Relaxed point defects in ZnBeSi2N4 (I-4)

Each is one defect in a periodic cell, named by the atoms that it adds and removes. Nearby atoms may have rearranged, and its site needn't be the most stable one. Unless it was free, the lattice is the bulk crystal's, which may come from another functional.

Al in place of one Si atom (AlBe23N92Si45Zn23, charge -1), relaxed in r2SCAN:
184
Lattice="4.2398 8.4796 -8.2566 8.4796 -4.2398 8.2566 6.3597 -10.5995 -4.1283" pbc="T T T"
N 11.577 -3.07 -9.387
N 9.627 -1.201 -9.357
N 7.331 1.194 -9.37
Zn 8.481 -4.239 -8.255
Zn 12.719 -4.238 -8.261
Si 10.625 -2.132 -8.256
Zn 8.487 0.003 -8.252
Si 6.359 2.121 -8.262
N 11.528 -5.38 -7.152
N 9.675 -3.11 -7.16
N 13.927 -3.113 -7.161
N 11.599 -1.217 -7.196
N 7.277 -1.138 -7.159
N 9.598 1.214 -7.196
N 7.274 3.11 -7.16
N 5.431 5.379 -7.16
Be 8.48 -6.357 -6.19
Be 12.722 -6.358 -6.194
Si 6.355 -4.244 -6.19
Si 10.597 -4.237 -6.19
Si 14.844 -4.243 -6.192
Be 8.483 -2.114 -6.165
Be 12.713 -2.117 -6.22
Si 6.361 0.003 -6.195
Al 10.598 -0.001 -6.193
Be 8.486 2.115 -6.221
Si 6.358 4.242 -6.195
Be 4.242 6.358 -6.201
N 7.5 -7.551 -5.228
N 11.74 -7.55 -5.229
N 9.457 -5.168 -5.228
N 13.701 -5.168 -5.231
N 7.487 -3.327 -5.225
N 11.736 -3.321 -5.226
N 9.382 -1.001 -5.189
N 5.218 -0.926 -5.232
N 13.709 -0.925 -5.226
N 7.489 0.925 -5.226
N 11.816 1 -5.192
N 5.219 3.315 -5.232
N 9.463 3.319 -5.227
N 3.26 5.164 -5.234
N 7.501 5.165 -5.233
Zn 6.362 -10.6 -4.125
Si 8.48 -8.478 -4.124
Zn 6.357 -6.36 -4.122
Zn 10.594 -6.358 -4.125
Zn 14.841 -6.36 -4.13
Si 8.478 -4.239 -4.124
Si 12.718 -4.238 -4.129
Si 16.961 -4.24 -4.125
Zn 6.364 -2.116 -4.129
Zn 10.596 -2.108 -4.133
Zn 14.84 -2.118 -4.129
Si 4.243 0 -4.127
Si 8.467 -0.026 -4.129
Si 12.732 0.028 -4.13
Zn 6.363 2.12 -4.131
Zn 10.608 2.111 -4.136
Si 4.242 4.242 -4.128
Si 8.482 4.237 -4.13
N 7.555 -9.46 -3.023
N 11.797 -9.46 -3.025
N 5.164 -7.499 -3.023
N 9.404 -7.499 -3.02
N 13.648 -7.5 -3.025
N 17.883 -7.501 -3.028
N 7.552 -5.222 -3.024
N 11.792 -5.221 -3.024
N 16.034 -5.222 -3.025
N 5.164 -3.254 -3.029
N 9.403 -3.266 -3.016
N 13.646 -3.259 -3.027
N 3.314 -0.976 -3.022
N 7.528 -0.976 -2.998
N 11.798 -0.969 -3.031
N 5.165 0.982 -3.022
N 9.399 0.974 -3.03
N 3.315 3.261 -3.023
N 7.552 3.26 -3.025
N 9.411 5.216 -3.024
Si 8.481 -10.604 -2.063
Be 6.359 -8.479 -2.053
Be 10.598 -8.482 -2.061
Be 14.841 -8.479 -2.063
Si 4.237 -6.354 -2.064
Si 8.474 -6.361 -2.055
Si 12.719 -6.36 -2.065
Si 16.964 -6.358 -2.058
Be 6.356 -4.238 -2.068
Be 10.595 -4.238 -2.064
Be 14.84 -4.236 -2.066
Si 4.24 -2.119 -2.064
Si 8.473 -2.121 -2.064
Si 12.717 -2.113 -2.074
Be 2.121 0.003 -2.061
Be 6.357 -0.002 -2.057
Be 10.599 0.002 -2.076
Be 14.841 0.003 -2.061
Si 4.241 2.121 -2.06
Si 8.482 2.115 -2.071
Si 12.727 2.123 -2.065
Be 10.605 4.237 -2.066
N 9.628 -9.676 -1.112
N 13.861 -9.676 -1.104
N 7.331 -7.281 -1.098
N 11.581 -7.287 -1.103
N 15.819 -7.289 -1.104
N 5.381 -5.411 -1.129
N 9.619 -5.433 -1.102
N 13.858 -5.434 -1.105
N 3.104 -3.045 -1.102
N 7.336 -3.048 -1.1
N 11.579 -3.042 -1.107
N 5.376 -1.194 -1.097
N 9.617 -1.193 -1.104
N 13.857 -1.193 -1.107
N 3.101 1.196 -1.099
N 7.339 1.196 -1.102
N 11.581 1.197 -1.106
N 9.62 3.044 -1.105
Si 10.601 -10.601 -0.003
Si 14.841 -10.602 0
Zn 8.47 -8.483 0.008
Zn 12.721 -8.481 0.001
Si 10.598 -6.36 0.001
Si 14.84 -6.359 0
Si 6.332 -6.349 0.001
Zn 4.242 -4.245 -0.001
Zn 8.479 -4.241 0.003
Zn 12.718 -4.237 -0.004
Si 2.125 -2.121 0
Si 6.356 -2.125 0.002
Si 10.599 -2.117 -0.004
Zn 4.239 0 0.005
Zn 8.476 -0.001 -0.003
Zn 12.718 -0.001 -0.008
Si 6.36 2.121 0.001
Si 10.6 2.119 -0.003
N 13.914 -11.581 1.104
N 11.529 -9.623 1.101
N 15.764 -9.622 1.104
N 9.681 -7.342 1.098
N 13.911 -7.342 1.103
N 7.285 -5.372 1.097
N 11.528 -5.377 1.102
N 5.432 -3.101 1.107
N 9.676 -3.097 1.102
N 13.91 -3.097 1.099
N 3.051 -1.143 1.103
N 7.287 -1.144 1.101
N 11.527 -1.139 1.101
N 9.672 1.139 1.102
Si 14.842 -12.718 2.068
Be 12.717 -10.601 2.065
Si 10.597 -8.482 2.063
Be 8.476 -6.366 2.09
Be 12.719 -6.359 2.065
Si 6.362 -4.244 2.065
Si 10.605 -4.235 2.063
Be 4.242 -2.123 2.063
Be 8.481 -2.123 2.065
Be 12.724 -2.118 2.062
Si 6.362 -0.003 2.062
Si 10.6 0 2.062
N 13.702 -13.645 3.027
N 11.743 -11.795 3.027
N 13.693 -9.41 3.027
N 11.739 -7.55 3.022
N 9.473 -5.152 3.031
N 7.504 -3.312 3.026
N 11.746 -3.309 3.025
N 5.225 -0.929 3.023
N 9.462 -0.928 3.025
Si 12.716 -8.474 4.128
Zn 10.599 -6.358 4.127
Si 8.483 -4.239 4.131
Zn 6.361 -2.122 4.127
Zn 10.605 -2.12 4.129
N 11.791 -9.455 5.229
N 7.559 -5.212 5.24
N 9.41 -3.255 5.234
N 9.431 -7.499 5.255
N 9.625 -5.429 7.159

Co in place of one Be atom (Be11CoN48Si24Zn12, charge +3, atomic moments summing to 2 μB), loosely relaxed in r2SCAN:
96
Lattice="-6.3597 -6.3597 -4.1283 6.3597 -6.3597 -4.1283 4.2398 -4.2398 8.2566" pbc="T T T"
N 1.27 -11.638 -7.165
Co -0.003 -10.598 -6.202
N 0.981 -13.656 -5.232
N -3.268 -9.403 -5.231
N 1.043 -9.334 -5.22
Zn 2.135 -10.611 -4.12
Si 4.243 -8.485 -4.141
Si -0.012 -8.442 -4.104
Zn -2.121 -6.349 -4.121
N 3.319 -13.695 -3.019
N 0.921 -11.739 -3.043
N -0.921 -9.468 -3.045
N 3.304 -9.458 -3.034
N -3.293 -7.52 -3.023
N 0.935 -7.489 -3.018
N 5.164 -7.506 -3.03
N -0.92 -5.209 -3.02
N 3.309 -5.216 -3.029
Be 2.12 -12.724 -2.07
Si -0.002 -10.603 -2.068
Si 4.24 -10.597 -2.066
Be -2.105 -8.494 -2.054
Be 2.096 -8.493 -2.066
Be 6.35 -8.497 -2.064
Si 0.005 -6.356 -2.054
Si 4.182 -6.411 -2.096
Be -2.1 -4.241 -2.059
Be 2.1 -4.236 -2.06
Si -4.188 -6.412 -2.03
N 3.111 -15.758 -1.092
N -1.143 -11.529 -1.112
N 3.089 -11.53 -1.108
N 1.134 -9.671 -1.117
N 5.376 -9.668 -1.11
N -1.135 -7.293 -1.107
N 3.074 -7.306 -1.104
N 5.318 -5.504 -1.093
N -3.089 -5.435 -1.096
N 1.141 -5.426 -1.1
N -1.134 -3.052 -1.105
Zn 4.251 -12.693 -0.028
Si -2.114 -10.599 -0.005
Si 2.11 -10.59 -0.012
Si 6.366 -10.591 -0.02
Zn -4.224 -8.489 0.006
Zn 0.003 -8.482 -0.001
Zn 4.231 -8.484 -0.009
Si -2.104 -6.366 0.001
Si 2.111 -6.363 0.001
Si 6.374 -6.401 0.023
Zn -0.001 -4.239 0.002
Zn 4.219 -4.227 0.007
Si 2.113 -2.122 0.003
N 2.971 -13.795 1.083
N 1.167 -11.555 1.099
N 5.437 -11.571 1.092
N -1.192 -9.618 1.107
N 3.046 -9.629 1.1
N 7.291 -9.62 1.097
N 5.42 -7.351 1.104
N 1.188 -7.338 1.107
N -1.186 -5.386 1.113
N 3.056 -5.384 1.094
N 1.189 -3.095 1.109
Si 6.418 -12.667 2.03
Si 2.068 -12.661 2.089
Be -0.016 -10.581 2.06
Be 4.241 -10.586 2.055
Be 8.494 -10.59 2.052
Si -2.111 -8.475 2.066
Si 2.127 -8.473 2.054
Si 6.353 -8.49 2.059
Be 0.015 -6.352 2.063
Be 4.239 -6.364 2.064
Si 2.124 -4.24 2.064
N 3.26 -11.786 3.024
N 7.523 -11.771 3.023
N 0.994 -9.412 3.021
N 5.216 -9.412 3.018
N -0.982 -7.554 3.041
N 3.264 -7.552 3.017
N 7.486 -7.544 3.012
N 0.988 -5.166 3.021
N 3.269 -3.311 3.018
Zn 6.349 -10.599 4.114
Si 0.041 -8.459 4.099
Si 4.243 -8.477 4.11
Si 8.441 -8.492 4.091
Zn 2.138 -6.353 4.112
Zn 6.35 -6.354 4.116
N 0.937 -7.497 5.229
N 5.168 -7.506 5.236
N 3.316 -5.211 5.233
Si 4.236 -6.355 6.189
N 5.381 -5.425 7.156
Zn 4.228 -4.256 8.244

Co in place of one Be atom (Be11CoN48Si24Zn12, charge -1, atomic moments summing to 1.9 μB), loosely relaxed in r2SCAN:
96
Lattice="-6.3597 -6.3597 -4.1283 6.3597 -6.3597 -4.1283 4.2398 -4.2398 8.2566" pbc="T T T"
Zn -0.013 -12.7 -8.239
Co 0.007 -10.595 -6.14
N 0.99 -13.655 -5.235
N -3.268 -9.399 -5.238
N 1.115 -9.253 -5.126
Zn -2.125 -10.59 -4.14
Zn 2.116 -10.61 -4.136
Si -4.238 -8.48 -4.129
Si 4.246 -8.474 -4.137
Si 0.01 -8.438 -4.121
Zn 2.121 -6.369 -4.129
N -5.025 -5.344 -3.128
N 3.315 -13.698 -3.022
N 0.918 -11.753 -3.036
N -0.916 -9.456 -3.04
N 3.318 -9.458 -3.034
N -3.27 -7.545 -3.021
N 0.915 -7.466 -3
N 5.164 -7.51 -3.024
N -0.935 -5.212 -3.024
N 3.303 -5.225 -3.024
Be 2.112 -12.725 -2.065
Si -0.001 -10.605 -2.081
Si 4.236 -10.593 -2.068
Be -2.104 -8.494 -2.073
Be 2.099 -8.483 -2.07
Be 6.359 -8.475 -2.066
Si -4.202 -6.395 -2.074
Si 4.206 -6.391 -2.064
Si -0.007 -6.341 -2.051
Be -2.122 -4.233 -2.068
Be 2.126 -4.239 -2.072
N 3.099 -15.754 -1.107
N -1.141 -11.526 -1.115
N 3.095 -11.517 -1.114
N 1.13 -9.675 -1.119
N 5.383 -9.669 -1.11
N -1.137 -7.283 -1.094
N 3.049 -7.324 -1.116
N -3.09 -5.44 -1.1
N 1.137 -5.416 -1.096
N -1.137 -3.048 -1.11
N 5.248 -5.578 -0.998
Zn 0.006 -12.723 -0.014
Zn 4.253 -12.729 0.012
Si -2.113 -10.601 -0.004
Si 2.111 -10.596 -0.011
Si 6.362 -10.595 -0.009
Zn -4.233 -8.482 0.002
Zn 0.003 -8.482 -0.003
Zn 4.232 -8.476 -0.014
Si -2.118 -6.358 0.007
Si 2.114 -6.362 -0.007
Si 6.344 -6.401 0.009
Zn -0.005 -4.231 0.006
N 2.913 -13.731 0.999
N 5.444 -11.567 1.094
N 1.149 -11.534 1.097
N -1.198 -9.612 1.1
N 3.051 -9.624 1.087
N 7.293 -9.624 1.094
N 5.424 -7.375 1.12
N 1.193 -7.338 1.1
N -1.19 -5.379 1.107
N 3.039 -5.384 1.103
N 1.193 -3.097 1.105
Si 2.082 -12.682 2.046
Si 2.131 -8.48 2.048
Si 6.398 -12.682 2.063
Be -0.008 -10.58 2.062
Be 4.236 -10.607 2.056
Be 8.502 -10.586 2.064
Si -2.116 -8.474 2.073
Si 6.351 -8.503 2.063
Be 0.001 -6.362 2.065
Be 4.243 -6.367 2.056
Si 2.122 -4.241 2.06
N 3.25 -11.784 3.015
N 7.553 -11.747 3.012
N 1.005 -9.395 3
N 5.211 -9.425 3.027
N -0.966 -7.552 3.021
N 3.267 -7.555 3.017
N 7.477 -7.566 2.999
N 0.983 -5.166 3.022
N 3.265 -3.318 3.023
Zn 2.111 -10.595 4.124
Si 0.022 -8.486 4.125
Si 4.239 -8.484 4.124
Si 8.465 -8.47 4.125
Zn 2.129 -6.36 4.12
N 0.942 -7.488 5.231
N 5.169 -7.503 5.222
N 3.325 -5.221 5.223
Si 4.248 -6.36 6.189
N 5.378 -5.438 7.152

Co in place of one Be atom (Be11CoN48Si24Zn12, charge -3), loosely relaxed in r2SCAN:
96
Lattice="-6.3597 -6.3597 -4.1283 6.3597 -6.3597 -4.1283 4.2398 -4.2398 8.2566" pbc="T T T"
Zn -0.101 -12.597 -8.173
Co -0.014 -10.605 -6.598
N 0.982 -13.684 -5.217
N -3.3 -9.386 -5.211
N 1.066 -9.298 -5.131
Zn -2.097 -10.571 -4.175
Zn 2.074 -10.634 -4.17
Si -0.005 -8.464 -4.131
Si 4.226 -8.487 -4.139
Zn 2.125 -6.38 -4.131
N 3.303 -13.692 -3.058
N -4.959 -5.45 -3.11
N 0.927 -11.77 -3.02
N -0.916 -9.467 -3.02
N 3.301 -9.482 -3.042
N -3.25 -7.583 -2.991
N 5.155 -7.55 -3.021
N 0.907 -7.482 -3.005
N -0.932 -5.21 -3.017
N 3.27 -5.228 -3.014
Si 0.009 -10.619 -2.079
Si 4.214 -10.61 -2.059
Be -2.097 -8.52 -2.074
Be 2.111 -8.485 -2.076
Be 6.34 -8.486 -2.062
Si 0 -6.348 -2.058
Si 4.26 -6.348 -2.089
Be -2.132 -4.228 -2.079
Be 2.13 -4.239 -2.08
Be 2.118 -12.758 -2.037
Si -4.185 -6.438 -2.035
N 3.073 -15.784 -1.247
N -1.128 -11.55 -1.116
N 3.103 -11.54 -1.089
N 1.143 -9.689 -1.117
N 5.364 -9.681 -1.108
N -1.126 -7.285 -1.093
N 3.073 -7.317 -1.129
N -3.078 -5.446 -1.093
N 1.137 -5.421 -1.095
N -1.141 -3.053 -1.111
N 5.273 -5.556 -0.986
Zn 0.054 -12.755 -0.01
Si 2.115 -10.614 0.006
Si 6.34 -10.605 -0.007
Zn 0.018 -8.49 -0.009
Zn 4.227 -8.472 -0.006
Si -2.11 -6.356 0.005
Si 2.136 -6.366 -0.021
Si 6.347 -6.39 0.006
Zn -0.007 -4.23 0
Si 2.094 -2.107 0.024
Si 2.252 -14.902 0.076
Zn 4.316 -12.854 0.082
N 2.817 -13.624 1.027
N 1.108 -11.493 1.13
N 5.422 -11.548 1.106
N -1.194 -9.628 1.059
N 3.039 -9.62 1.103
N 7.277 -9.639 1.083
N 5.438 -7.382 1.128
N 1.21 -7.339 1.08
N -1.193 -5.369 1.098
N 3.044 -5.38 1.095
N 1.178 -3.108 1.12
Si 6.335 -12.73 2.048
Be 8.484 -10.609 2.035
Si -2.126 -8.485 2.009
Be -0.01 -6.372 2.027
Si 2.041 -12.633 2.096
Be 4.227 -10.602 2.07
Be -0.031 -10.548 2.083
Si 2.099 -8.484 2.072
Si 6.381 -8.504 2.082
Be 4.254 -6.379 2.051
Si 2.119 -4.255 2.059
N -0.96 -7.542 2.881
N 7.524 -11.774 3.004
N 0.952 -9.353 3.033
N 5.214 -9.422 3.033
N 3.265 -7.558 3.016
N 7.523 -7.61 3.028
N 0.971 -5.174 3.019
N 3.263 -3.342 3.025
N 3.229 -11.753 3.055
Zn 2.059 -10.554 4.145
Si 4.241 -8.482 4.128
Zn 2.113 -6.375 4.121
Si 4.25 -4.27 4.115
Zn 2.121 -2.146 4.139
Si -0.131 -8.425 4.193
N 0.952 -7.492 5.239
N 5.168 -7.498 5.227
N 3.324 -5.247 5.207
Si 4.249 -6.353 6.203
N 5.349 -5.424 7.181

Co in place of one Be atom (Be11CoN48Si24Zn12, charge -2, atomic moments summing to 1.2 μB), relaxed in r2SCAN:
96
Lattice="-6.3597 -6.3597 -4.1283 6.3597 -6.3597 -4.1283 4.2398 -4.2398 8.2566" pbc="T T T"
Zn -0.032 -12.678 -8.209
Co 0.001 -10.589 -6.192
N 0.992 -13.674 -5.235
N -3.286 -9.395 -5.234
N 1.124 -9.246 -5.137
Zn -2.079 -10.567 -4.185
Zn 2.071 -10.633 -4.174
Si -4.243 -8.474 -4.121
Si -0.006 -8.477 -4.149
Si 4.235 -8.485 -4.139
Zn 2.108 -6.383 -4.132
N -5.011 -5.358 -3.123
N 3.316 -13.694 -3.024
N 0.921 -11.76 -3.011
N -0.919 -9.457 -3.013
N 3.305 -9.473 -3.043
N -3.267 -7.549 -3.011
N 0.901 -7.483 -3.01
N 5.157 -7.525 -3.028
N -0.929 -5.212 -3.023
N 3.285 -5.229 -3.027
Be 2.111 -12.726 -2.055
Si 0 -10.608 -2.072
Si 4.226 -10.595 -2.066
Be -2.102 -8.498 -2.069
Be 2.091 -8.491 -2.077
Be 6.357 -8.478 -2.063
Si -4.209 -6.389 -2.06
Si -0.005 -6.352 -2.058
Si 4.208 -6.389 -2.074
Be -2.118 -4.235 -2.069
Be 2.123 -4.238 -2.07
N 3.098 -15.753 -1.117
N -1.14 -11.531 -1.106
N 3.102 -11.525 -1.1
N 1.135 -9.679 -1.109
N 5.378 -9.669 -1.112
N -1.133 -7.285 -1.089
N 3.043 -7.329 -1.125
N -3.075 -5.441 -1.099
N 1.135 -5.42 -1.098
N -1.135 -3.05 -1.109
N 5.241 -5.59 -1.011
Zn 4.267 -12.753 0.04
Zn 0.019 -12.724 -0.007
Si -2.112 -10.603 -0.003
Si 2.115 -10.601 -0.001
Si 6.361 -10.589 -0.011
Zn -4.231 -8.484 0.004
Zn 0.009 -8.483 -0.001
Zn 4.236 -8.467 -0.015
Si -2.112 -6.355 0.009
Si 2.123 -6.358 -0.012
Si 6.356 -6.37 -0.016
Zn -0.004 -4.233 0.006
N 2.893 -13.717 1.001
N 5.445 -11.555 1.092
N 1.146 -11.527 1.113
N -1.198 -9.612 1.099
N 3.053 -9.617 1.089
N 7.295 -9.623 1.094
N 5.435 -7.365 1.112
N 1.198 -7.333 1.098
N -1.188 -5.378 1.112
N 3.05 -5.375 1.092
N 1.191 -3.1 1.107
Be 4.253 -6.364 2.046
Si 2.09 -12.688 2.065
Si 6.392 -12.687 2.054
Be -0.007 -10.574 2.069
Be 4.236 -10.601 2.061
Be 8.5 -10.585 2.067
Si -2.117 -8.471 2.069
Si 2.13 -8.477 2.051
Si 6.355 -8.494 2.059
Be 0.003 -6.361 2.065
Si 2.129 -4.243 2.053
N 3.247 -11.762 3.018
N 7.553 -11.748 3.007
N 0.999 -9.383 3.005
N 5.214 -9.418 3.025
N 3.272 -7.551 3.013
N 7.483 -7.571 3.004
N -0.963 -7.549 3.008
N 0.986 -5.163 3.02
N 3.265 -3.322 3.027
Zn 2.103 -10.588 4.13
Si 0.007 -8.475 4.142
Si 4.242 -8.482 4.124
Si 8.473 -8.478 4.14
Zn 2.135 -6.359 4.117
N 0.959 -7.486 5.229
N 5.166 -7.496 5.224
N 3.325 -5.22 5.226
Si 4.249 -6.355 6.197
N 5.368 -5.425 7.165

Co in place of one Be atom (Be11CoN48Si24Zn12, atomic moments summing to 2.8 μB), relaxed in r2SCAN:
96
Lattice="-6.3597 -6.3597 -4.1283 6.3597 -6.3597 -4.1283 4.2398 -4.2398 8.2566" pbc="T T T"
Co 0.003 -10.597 -6.195
N 0.987 -13.647 -5.234
N -3.264 -9.402 -5.239
N 1.082 -9.293 -5.147
Zn 2.131 -10.607 -4.12
Si 4.248 -8.475 -4.133
Si 0.005 -8.44 -4.11
Zn 2.119 -6.362 -4.127
N -5.053 -5.318 -3.113
N 3.314 -13.697 -3.02
N 0.919 -11.747 -3.036
N -0.919 -9.456 -3.037
N 3.32 -9.453 -3.029
N -3.279 -7.535 -3.025
N 0.921 -7.471 -3.004
N 5.167 -7.501 -3.022
N -0.933 -5.214 -3.023
N 3.315 -5.221 -3.024
Be 2.114 -12.721 -2.07
Si -0.002 -10.602 -2.076
Si 4.241 -10.593 -2.067
Be -2.108 -8.49 -2.066
Be 2.103 -8.481 -2.065
Be 6.362 -8.479 -2.064
Si -4.199 -6.398 -2.066
Si 4.202 -6.395 -2.062
Si -0.005 -6.343 -2.051
Be -2.118 -4.237 -2.065
Be 2.119 -4.237 -2.067
N 3.1 -15.755 -1.099
N -1.143 -11.523 -1.114
N 3.094 -11.517 -1.116
N 1.132 -9.671 -1.117
N 5.385 -9.669 -1.108
N -1.138 -7.283 -1.096
N 3.062 -7.313 -1.107
N -3.093 -5.439 -1.1
N 1.14 -5.418 -1.097
N -1.138 -3.047 -1.107
N 5.281 -5.539 -1.019
Zn 4.248 -12.706 -0.019
Si -2.117 -10.599 -0.003
Si 2.112 -10.592 -0.012
Si 6.364 -10.596 -0.008
Zn -4.235 -8.482 0.004
Zn 0 -8.481 -0.002
Zn 4.233 -8.482 -0.011
Si -2.115 -6.36 0.008
Si 2.112 -6.359 -0.001
Si 6.35 -6.398 0.019
Zn -0.003 -4.234 0.006
Zn 4.224 -4.23 0.006
Si 2.121 -2.124 -0.001
N 2.941 -13.758 1.011
N 5.44 -11.575 1.096
N 1.16 -11.545 1.093
N -1.197 -9.615 1.103
N 3.053 -9.625 1.089
N 7.29 -9.624 1.098
N 5.421 -7.367 1.115
N 1.192 -7.34 1.102
N -1.19 -5.38 1.108
N 3.039 -5.383 1.105
N 1.194 -3.097 1.105
Si 2.135 -8.479 2.047
Si 2.081 -12.679 2.053
Si 6.401 -12.679 2.064
Be -0.005 -10.586 2.055
Be 4.237 -10.604 2.057
Be 8.496 -10.591 2.062
Si -2.117 -8.476 2.068
Si 6.346 -8.5 2.06
Be 0.005 -6.359 2.064
Be 4.239 -6.364 2.062
Si 2.121 -4.24 2.064
N 3.255 -11.792 3.014
N 7.539 -11.757 3.021
N 1.008 -9.406 3
N 5.212 -9.423 3.026
N -0.969 -7.557 3.029
N 3.265 -7.554 3.02
N 7.473 -7.557 2.999
N 0.982 -5.167 3.023
N 3.263 -3.314 3.024
Zn 2.12 -10.599 4.127
Si 0.041 -8.485 4.104
Si 4.238 -8.484 4.126
Si 8.444 -8.471 4.104
Zn 2.128 -6.359 4.121
Zn 6.354 -6.359 4.117
N 0.932 -7.494 5.232
N 5.169 -7.504 5.224
N 3.321 -5.221 5.227
Si 4.245 -6.363 6.188
N 5.382 -5.439 7.149
Zn 4.232 -4.249 8.245

Co in place of one Be atom (Be11CoN48Si24Zn12, charge +2, atomic moments summing to 2.8 μB), loosely relaxed in r2SCAN:
96
Lattice="-6.3597 -6.3597 -4.1283 6.3597 -6.3597 -4.1283 4.2398 -4.2398 8.2566" pbc="T T T"
N 1.265 -11.638 -7.168
Co -0.002 -10.597 -6.197
N 0.983 -13.652 -5.234
N -3.267 -9.403 -5.228
N 1.037 -9.332 -5.223
Zn 2.139 -10.611 -4.119
Si 4.246 -8.487 -4.145
Si -0.016 -8.437 -4.101
Zn -2.118 -6.346 -4.117
N 3.313 -13.698 -3.022
N 0.923 -11.735 -3.045
N -0.919 -9.468 -3.046
N 3.308 -9.456 -3.036
N -3.289 -7.521 -3.027
N 0.932 -7.489 -3.02
N 5.166 -7.506 -3.031
N -0.926 -5.216 -3.024
N 3.312 -5.217 -3.027
Be 2.124 -12.724 -2.07
Si -0.001 -10.603 -2.065
Si 4.244 -10.6 -2.07
Be -2.107 -8.491 -2.055
Be 2.102 -8.488 -2.064
Be 6.356 -8.495 -2.068
Si 4.182 -6.414 -2.094
Si -0.002 -6.349 -2.056
Be -2.099 -4.243 -2.064
Be 2.1 -4.236 -2.063
Si -4.182 -6.415 -2.034
N 3.108 -15.756 -1.091
N -1.141 -11.526 -1.111
N 3.091 -11.527 -1.107
N 1.136 -9.672 -1.115
N 5.378 -9.667 -1.112
N -1.137 -7.289 -1.104
N 3.074 -7.308 -1.107
N 5.324 -5.504 -1.092
N -3.091 -5.435 -1.095
N 1.142 -5.426 -1.104
N -1.138 -3.051 -1.111
Zn 4.248 -12.696 -0.025
Si -2.116 -10.598 -0.003
Si 2.112 -10.589 -0.005
Si 6.366 -10.588 -0.017
Zn -4.225 -8.493 0.008
Zn 0.002 -8.48 0
Zn 4.232 -8.485 -0.005
Si -2.105 -6.365 0.011
Si 2.108 -6.363 -0.004
Si 6.375 -6.403 0.028
Zn -0.001 -4.24 0.002
Zn 4.217 -4.23 0.012
Si 2.113 -2.124 0.012
N 2.974 -13.795 1.082
N 1.168 -11.557 1.096
N 5.435 -11.572 1.089
N -1.192 -9.618 1.104
N 3.049 -9.623 1.098
N 7.288 -9.619 1.098
N 1.191 -7.338 1.107
N 5.422 -7.35 1.104
N -1.187 -5.382 1.109
N 3.051 -5.387 1.094
N 1.189 -3.1 1.108
Si 6.415 -12.664 2.029
Si 2.063 -12.66 2.087
Be -0.013 -10.584 2.058
Be 4.239 -10.583 2.056
Be 8.495 -10.592 2.052
Si -2.116 -8.477 2.058
Si 2.132 -8.475 2.056
Si 6.35 -8.491 2.058
Be 0.011 -6.352 2.059
Be 4.24 -6.362 2.067
Si 2.123 -4.237 2.064
N 3.259 -11.788 3.02
N 7.522 -11.769 3.022
N 0.991 -9.413 3.015
N 5.216 -9.409 3.023
N -0.983 -7.557 3.038
N 3.266 -7.552 3.021
N 7.487 -7.545 3.009
N 0.985 -5.168 3.022
N 3.268 -3.311 3.018
Zn 6.347 -10.598 4.117
Si 0.044 -8.462 4.094
Si 4.241 -8.477 4.129
Si 8.437 -8.49 4.093
Zn 2.141 -6.353 4.114
Zn 6.348 -6.357 4.122
N 0.932 -7.498 5.23
N 5.171 -7.499 5.232
N 3.317 -5.215 5.233
Si 4.241 -6.361 6.188
N 5.386 -5.427 7.159
Zn 4.227 -4.258 8.238
